Relaxed surfaces of Sn8Si4TeSe5S10 (P1)

Miller indices refer to the conventional cell with roughly a = 6.5 Å, b = 6.7 Å, c = 17.5 Å, alpha = 90.0°, beta = 110.4°, gamma = 90.0°. A slab's termination, or an adsorbate's site, needn't be the most stable one. Unless it was free, the lattice is the bulk crystal's, which may come from another functional.

A (10-2) slab (20 S, 10 Se, 8 Si, 16 Sn and 2 Te atoms), relaxed in r2SCAN+rVV10 with the first 28 atoms held:
56
Lattice="6.7432 0 0 0.0098 18.0124 0 0 0 23.9194" pbc="T T F"
Si 5.268 4.259 9.38
Si 5.032 13.148 9.386
Se 4.886 10.91 9.918
Te 5.358 1.815 10.084
S 0.25 5.164 10.168
S 3.586 5.231 10.202
Sn 5.833 7.528 10.17
S 3.33 14.094 10.184
S 6.732 14.065 10.245
Sn 4.529 16.44 10.155
Se 1.812 8.428 10.528
Se 1.84 17.401 10.613
Sn 2.163 11.195 10.708
Sn 1.537 2.154 10.782
Sn 4.747 4.097 13.143
Sn 5.655 13.13 13.137
S 5.065 6.953 13.263
S 3.395 10.436 13.301
S 5.386 15.967 13.274
S 0.285 1.404 13.43
S 3.746 1.432 13.636
S 6.677 10.464 13.606
Se 1.641 13.559 13.741
Se 2.034 4.531 13.812
Sn 2.582 7.904 13.81
Sn 1.13 16.87 13.851
Si 1.956 2.305 14.334
Si 1.744 11.337 14.254
Sn 4.659 1.355 7.231
Sn 5.58 10.399 7.24
S 5.037 4.323 7.28
S 3.387 7.829 7.334
S 5.262 13.337 7.292
S 0.123 16.803 7.486
S 6.62 7.845 7.653
S 3.641 16.813 7.665
Sn 2.615 5.339 7.762
Se 1.561 10.935 7.806
Sn 0.945 14.303 7.804
Se 1.959 1.9 7.874
Si 1.727 8.697 8.239
Si 1.82 17.673 8.319
Si 5.309 6.874 15.383
Si 5.147 15.76 15.387
Se 4.907 13.527 15.894
Sn 4.547 1.068 16.102
Te 5.491 4.447 16.108
S 0.311 7.779 16.132
Sn 5.947 10.152 16.113
S 3.605 7.786 16.202
S 0.126 16.601 16.248
S 3.424 16.706 16.153
Sn 1.75 4.929 16.534
Se 1.859 11.114 16.517
Sn 2.131 13.973 16.45
Se 1.925 2.082 16.607

A (10-2) slab (40 S, 20 Se, 16 Si, 32 Sn and 4 Te atoms), relaxed in r2SCAN+rVV10 with the first 28 atoms held:
112
Lattice="13.4863 0 0 0.0098 18.0124 0 0 0 26.274" pbc="T T F"
Si 5.171 0.42 11.741
Si 11.914 0.42 11.741
Si 5.416 9.544 11.734
Si 12.16 9.544 11.734
Se 5.034 16.195 12.273
Se 11.778 16.195 12.273
Te 5.507 7.099 12.439
Te 12.25 7.099 12.439
S 3.468 1.366 12.539
S 10.212 1.366 12.539
Sn 4.667 3.712 12.509
Sn 11.411 3.712 12.509
S 0.398 10.448 12.523
S 7.141 10.448 12.523
Sn 5.981 12.812 12.525
Sn 12.724 12.812 12.525
S 0.127 1.337 12.599
S 6.87 1.337 12.599
S 3.735 10.516 12.557
S 10.478 10.516 12.557
Se 1.961 13.713 12.882
Se 8.704 13.713 12.882
Se 1.978 4.673 12.968
Se 8.721 4.673 12.968
Sn 1.686 7.438 13.137
Sn 8.429 7.438 13.137
Sn 2.312 16.479 13.063
Sn 9.055 16.479 13.063
Sn 2.092 4.951 7.916
Sn 5.16 6.857 9.545
S 5.389 0.603 9.643
S 12.169 0.579 9.642
Sn 11.5 6.735 9.578
S 5.2 9.543 9.615
S 11.92 9.593 9.629
Sn 12.419 15.606 9.593
Sn 5.732 15.674 9.589
S 0.341 4.085 9.677
S 3.497 13.039 9.687
S 10.266 13.099 9.686
S 3.676 3.947 9.793
Se 2.182 7.012 9.8
S 6.997 4.047 9.863
S 10.536 4.087 9.993
S 0.017 13.098 9.986
S 6.762 13.122 9.987
Se 1.686 16.172 10.03
Se 8.794 7.158 10.14
Se 8.442 16.204 10.098
Sn 1.145 1.286 10.23
Sn 7.833 1.544 10.174
Sn 2.649 10.609 10.206
Sn 9.475 10.623 10.153
Si 1.86 13.956 10.594
Si 8.606 13.979 10.589
Si 2.009 4.891 10.729
Si 8.713 4.923 10.662
S 5.503 3.255 15.414
Sn 5.649 0.257 15.463
Sn 12.392 0.39 15.561
S 12.188 3.251 15.56
S 0.575 6.887 15.56
Sn 5.002 9.429 15.553
Sn 11.759 9.438 15.557
S 12.078 12.249 15.602
S 5.31 12.256 15.608
S 3.482 15.831 15.578
S 10.23 15.796 15.646
S 7.242 6.712 15.712
Se 2.307 9.908 15.913
S 10.717 6.749 16.036
Se 8.943 9.828 16.035
Se 8.458 0.849 16.09
Se 1.692 0.899 16.099
Sn 7.992 4.144 16.103
S 3.961 6.814 16.096
Sn 9.592 13.209 16.129
S 0.023 15.812 16.067
S 6.754 15.782 16.052
Sn 1.198 4.242 16.166
Sn 2.793 13.088 16.242
Si 8.886 7.605 16.67
Si 2.165 7.797 16.708
Si 8.596 16.635 16.694
Si 1.874 16.659 16.657
Si 5.187 3.095 17.535
Si 11.929 3.12 17.673
Si 5.624 12.172 17.723
Si 12.335 12.185 17.733
Se 4.997 0.861 18.123
Se 11.763 0.896 18.25
S 3.42 3.96 18.279
S 6.891 3.923 18.427
S 10.2 4.045 18.44
Te 5.796 9.77 18.42
Te 12.242 9.773 18.443
S 7.355 13.142 18.443
S 0.14 4.067 18.497
Sn 11.387 6.396 18.549
S 0.598 13.069 18.485
S 3.984 13.247 18.525
S 10.676 13.268 18.484
Sn 4.401 6.449 18.633
Sn 6.025 15.354 18.587
Sn 12.905 15.36 18.617
Sn 2.26 1.299 18.781
Sn 8.946 1.265 18.788
Sn 8.993 10.23 18.783
Se 8.764 7.414 18.933
Se 1.915 7.466 18.899
Se 2.135 16.429 18.882
Se 8.806 16.455 18.924

A (10-1) slab (20 S, 10 Se, 8 Si, 16 Sn and 2 Te atoms), relaxed in r2SCAN+rVV10 with the first 27 atoms held:
56
Lattice="6.7432 0 0 -0.0644 16.4988 0 0 0 29.009" pbc="T T F"
Sn 1.686 4.082 11.493
Si 1.818 11.092 11.518
Se 1.716 13.35 11.848
S 0.398 7.109 12.015
S 3.735 7.159 12.071
S 5.46 15.763 12.288
Sn 5.981 9.311 12.876
Sn 1.204 16.394 13.154
Se 1.961 10.019 13.537
S 0.433 2.42 13.687
S 3.894 2.372 13.889
Se 5.034 12.553 13.871
Si 5.181 14.831 14.189
Sn 4.895 5.033 14.399
Sn 2.312 12.531 14.711
Si 2.104 2.931 14.857
Se 2.182 5.195 15.18
S 0.137 15.373 15.322
S 3.478 15.422 15.276
S 5.213 7.651 15.549
Sn 4.742 1.12 16.101
Sn 2.731 8.338 16.405
S 3.543 10.882 16.85
Se 2.052 1.849 16.878
S 0.082 10.797 17.144
Te 5.581 4.301 17.267
Si 5.491 6.834 17.499
S 0.411 2.189 7.186
S 3.896 2.205 7.285
Sn 4.824 4.797 7.905
Si 2.104 2.639 8.35
Se 2.163 4.925 8.692
S 5.186 7.472 9.003
Sn 5.658 1.38 9.051
Sn 2.697 8.15 9.859
S 3.471 10.604 10.341
Se 2.058 1.61 10.366
S -0.021 10.52 10.644
Te 5.482 4.031 10.742
Si 5.417 6.644 10.916
Sn 5.714 13.076 11.19
Sn 5.713 13.464 17.611
Sn 1.838 4.535 17.85
Si 1.9 11.298 18.113
Se 1.758 13.658 18.42
S 0.495 7.369 18.517
S 3.778 7.388 18.582
S 5.504 15.994 18.732
Sn 6.129 9.593 19.394
Sn 1.351 16.371 19.747
Se 2.019 10.271 20.095
Se 5.03 12.78 20.296
Si 5.176 15.06 20.614
Sn 2.315 13.147 21.142
S 3.387 15.62 21.559
S 0.153 15.475 21.779

A (10-3) slab (30 S, 15 Se, 12 Si, 24 Sn and 3 Te atoms), relaxed in r2SCAN+rVV10 with the first 50 atoms held:
84
Lattice="6.7432 0 0 0.084 21.5075 0 0 0 31.4148" pbc="T T F"
Sn 5.833 5.899 11.535
S 3.756 18.309 11.541
Se 1.812 6.863 11.627
Si 5.268 2.54 11.688
Si 1.965 19.342 11.968
S 0.25 3.628 12.192
S 3.586 3.702 12.206
S 5.386 14.869 12.162
Sn 1.13 15.897 12.465
Sn 5.655 12.106 12.822
Te 5.358 0.389 13.045
Se 1.641 12.687 13.282
Sn 1.537 0.909 13.622
S 3.395 9.565 13.731
S 6.677 9.677 14.016
Sn 4.603 18.663 14.058
Si 5.107 15.287 14.238
Se 1.914 19.714 14.23
Si 1.744 10.696 14.395
S 5.065 6.21 14.666
S 3.404 16.418 14.74
S 6.806 16.407 14.806
Sn 2.582 7.276 14.926
Sn 4.747 3.433 15.347
Se 4.96 13.287 15.373
Se 2.034 4.036 15.868
Sn 2.238 13.78 16.052
S 0.285 0.927 16.373
S 3.746 1.011 16.563
Sn 5.907 10.109 16.558
Se 1.886 11.073 16.65
Si 5.342 6.749 16.71
Si 1.956 2.044 16.99
S 0.324 7.838 17.215
S 3.66 7.912 17.229
S 5.46 19.079 17.185
Sn 1.204 20.106 17.488
Sn 5.73 16.316 17.845
Te 5.432 4.598 18.068
Se 1.716 16.896 18.305
Sn 1.611 5.119 18.644
S 3.469 13.774 18.753
S 6.751 13.886 19.038
Sn 4.593 1.365 19.08
Se 1.904 2.416 19.252
Si 5.181 19.496 19.26
Si 1.818 14.905 19.418
S 5.139 10.419 19.688
S 0.137 20.616 19.829
S 3.478 20.628 19.763
S 5.2 10.604 7.131
Sn 5.458 7.967 7.883
Sn 1.442 11.496 7.9
Se 1.525 8.54 8.259
S 3.362 5.423 8.707
S 6.616 5.509 9.03
Si 4.983 11.066 9.143
Si 1.701 6.48 9.384
S 5.031 2.007 9.655
S 3.229 12.09 9.726
Sn 2.587 3.162 9.831
S 6.68 12.128 9.864
Se 4.896 9.06 10.369
Sn 4.774 20.705 10.411
Se 2.069 21.36 10.9
Sn 2.176 9.598 10.995
S 0.291 18.208 11.441
Sn 2.668 11.408 19.753
Sn 5.395 7.332 20.423
Se 4.963 17.5 20.398
Sn 2.199 18.099 20.767
Se 1.804 8.456 20.964
S 0.171 5.324 21.419
S 3.618 5.391 21.463
Sn 6.047 14.312 21.519
Si 5.301 10.921 21.717
Se 1.914 15.318 21.66
Si 1.827 6.446 22.043
S 3.519 11.929 22.251
S 0.251 11.98 22.323
Te 5.312 8.789 23.223
Sn 2.343 9.66 23.347
Sn 4.541 5.886 23.786
Se 1.982 6.672 24.298

A (100) slab (20 S, 10 Se, 8 Si, 16 Sn and 2 Te atoms), relaxed in r2SCAN+rVV10 with the first 22 atoms held:
56
Lattice="6.7432 0 0 -0.1387 17.4889 0 0 0 26.9848" pbc="T T F"
Te 5.507 0.272 11.239
Sn 1.686 0.04 11.98
Sn 2.657 4.338 11.951
Sn 2.238 8.861 11.95
Sn 1.13 13.025 11.953
Si 5.107 11.188 12.327
Si 5.416 2.534 12.403
S 3.469 6.53 13.316
S 0.294 15.167 13.393
S 0.398 2.652 13.597
S 0.008 6.341 13.558
S 0.063 11.267 13.581
S 3.404 11.33 13.557
S 3.756 15.046 13.562
S 3.735 2.678 13.668
Si 1.818 6.532 14.628
Si 1.965 15.203 14.668
Sn 5.73 8.603 15.045
Sn 4.757 17.324 15.031
Sn 4.603 13.057 15.144
Sn 5.981 4.371 15.22
Se 1.716 8.501 15.778
S 3.337 8.635 7.259
S 0.279 17.405 7.255
S 3.756 17.372 7.344
S 6.576 8.597 7.401
Si 1.638 8.642 8.507
Si 1.973 17.373 8.505
Sn 5.513 15.947 8.646
Sn 4.767 7.217 8.759
Sn 4.836 2.079 8.914
Sn 5.663 10.826 8.91
Se 1.591 10.664 9.63
Se 2.174 1.884 9.674
Se 1.778 6.964 10.019
Se 1.925 15.672 9.994
S 5.174 4.061 10.946
S 5.355 12.789 10.954
Se 4.989 9.171 11.132
Se 2.02 17.262 15.826
Se 1.922 4.8 16.086
Se 1.957 13.494 16.151
S 5.229 1.82 16.968
S 5.482 10.578 17
Se 5.004 7.008 17.287
Te 5.451 15.561 17.41
Sn 2.683 1.935 18.136
Sn 2.281 7.02 18.134
Sn 1.285 10.606 18.145
Sn 1.617 15.772 18.18
Si 5.131 9.027 18.41
Si 5.576 0.384 18.491
S 0.69 0.502 19.462
S 3.325 9.186 19.465
S 0.096 8.984 19.66
S 3.913 0.491 19.79
